Relaxed structures: Pm-3m ScPt3(110) on F-43m CdS(110)

1 cell of ScPt3(110) on 1 of CdS(110), with [001] along [1-10]; the film is strained by +4.3% and +4.3% in the plane and −2.5% along its normal. The learned potential PET-MAD placed the film on the substrate, for up to three pairs of terminations. DFT then relaxed up to 6 Å on each side of the interface, with the rest of the substrate held and the rest of the film rigid, and the same atoms of each slab alone.

The interface (11 Cd, 15 Pt, 11 S and 5 Sc atoms), relaxed in r2SCAN+rVV10:
42
Lattice="4.1451 0 0 0 5.862 0 0 0 48" pbc="T T F"
S 2.08 1.59 6.714
Cd 0.007 0.443 7.363
Cd 2.078 2.965 8.811
S 0.005 4.418 8.98
Cd 0.003 0.048 11.046
S 2.076 1.511 10.952
Cd 2.072 2.931 13.056
S 0 4.396 13.056
Cd 0 0 15.129
S 2.072 1.466 15.129
Cd 2.072 2.931 17.201
S 0 4.396 17.201
Cd 0 0 19.274
S 2.072 1.466 19.274
Cd 2.072 2.931 21.346
S 0 4.396 21.346
Cd 0.01 0.034 23.383
S 2.08 1.467 23.42
S 0.006 4.375 25.387
Cd 2.045 2.906 25.496
S 2.963 1.942 27.72
Cd 4.128 5.013 27.81
Pt 2.013 0.458 29.188
Pt 2.034 3.476 29.173
Sc 4.12 1.973 30.514
Pt 0.014 4.886 30.599
Pt 2.087 0.496 31.901
Pt 2.085 3.421 31.902
Pt 4.132 1.954 33.244
Sc 4.144 4.889 33.294
Pt 2.066 0.489 34.621
Pt 2.066 3.42 34.621
Sc 4.139 1.954 35.99
Pt 4.139 4.885 35.99
Pt 2.065 0.498 37.349
Pt 2.067 3.41 37.347
Pt 4.14 1.959 38.723
Sc 4.135 4.887 38.653
Pt 2.065 0.523 40.205
Pt 2.066 3.385 40.207
Pt 4.137 4.882 41.176
Sc 4.137 1.959 41.307

The strained slab of Pm-3m ScPt3(110) alone (15 Pt and 5 Sc atoms), relaxed in r2SCAN+rVV10:
20
Lattice="4.1451 0 0 0 5.862 0 0 0 25.6" pbc="T T F"
Pt 2.049 0.575 6.813
Pt 2.049 3.347 6.813
Sc 4.122 1.963 7.979
Pt 4.122 4.892 8.049
Pt 2.05 0.483 9.426
Pt 2.05 3.438 9.426
Pt 4.122 1.96 10.765
Sc 4.122 4.891 10.75
Pt 2.049 0.494 12.108
Pt 2.049 3.425 12.108
Sc 4.122 1.959 13.477
Pt 4.122 4.89 13.477
Pt 2.048 0.503 14.836
Pt 2.05 3.415 14.835
Sc 4.118 4.892 16.14
Pt 4.123 1.964 16.21
Pt 2.048 0.528 17.692
Pt 2.049 3.39 17.694
Pt 4.12 4.887 18.664
Sc 4.12 1.964 18.794

The interface (11 Cd, 15 Pt, 11 S and 5 Sc atoms), relaxed in r2SCAN+rVV10:
42
Lattice="4.1451 0 0 0 5.862 0 0 0 48" pbc="T T F"
S 2.08 1.59 6.605
Cd 0.007 0.443 7.254
Cd 2.078 2.965 8.702
S 0.005 4.418 8.871
S 2.076 1.511 10.842
Cd 0.003 0.048 10.937
Cd 2.072 2.931 12.947
S 0 4.396 12.947
Cd 0 0 15.019
S 2.072 1.466 15.019
Cd 2.072 2.931 17.092
S 0 4.396 17.092
Cd 0 0 19.164
S 2.072 1.466 19.164
Cd 2.072 2.931 21.237
S 0 4.396 21.237
S 2.058 1.407 23.239
Cd 4.13 5.821 23.358
Cd 2.046 2.958 25.217
S 4.119 4.357 25.442
S 2.035 1.212 27.055
Cd 4.105 5.582 27.722
Sc 2.031 2.072 29.335
Pt 2.031 4.888 29.505
Pt 4.104 0.549 30.56
Pt 4.103 3.435 30.571
Pt 2.031 1.989 32.008
Sc 2.031 4.922 32.072
Pt 4.103 0.548 33.376
Pt 4.104 3.443 33.382
Sc 2.031 1.993 34.737
Pt 2.031 4.924 34.737
Pt 4.104 0.528 36.107
Pt 4.104 3.459 36.107
Pt 2.03 1.998 37.464
Sc 2.033 4.928 37.474
Pt 4.103 0.522 38.777
Pt 4.102 3.469 38.779
Pt 2.036 4.933 40.182
Sc 2.038 2.005 40.269
Pt 4.109 0.605 41.408
Pt 4.107 3.397 41.41

The strained slab of Pm-3m ScPt3(110) alone (15 Pt and 5 Sc atoms), relaxed in r2SCAN+rVV10:
20
Lattice="4.1451 0 0 0 5.862 0 0 0 25.6" pbc="T T F"
Sc 2.029 2.007 6.797
Pt 2.029 4.936 6.936
Pt 4.102 0.583 7.912
Pt 4.102 3.427 7.912
Pt 2.03 2.005 9.385
Sc 2.03 4.937 9.452
Pt 4.103 0.555 10.76
Pt 4.103 3.455 10.76
Sc 2.031 2.004 12.123
Pt 2.031 4.935 12.123
Pt 4.104 0.539 13.493
Pt 4.104 3.47 13.493
Pt 2.03 2.008 14.85
Sc 2.033 4.939 14.86
Pt 4.103 0.533 16.163
Pt 4.102 3.48 16.165
Pt 2.036 4.944 17.568
Sc 2.038 2.015 17.655
Pt 4.109 0.615 18.794
Pt 4.107 3.408 18.796
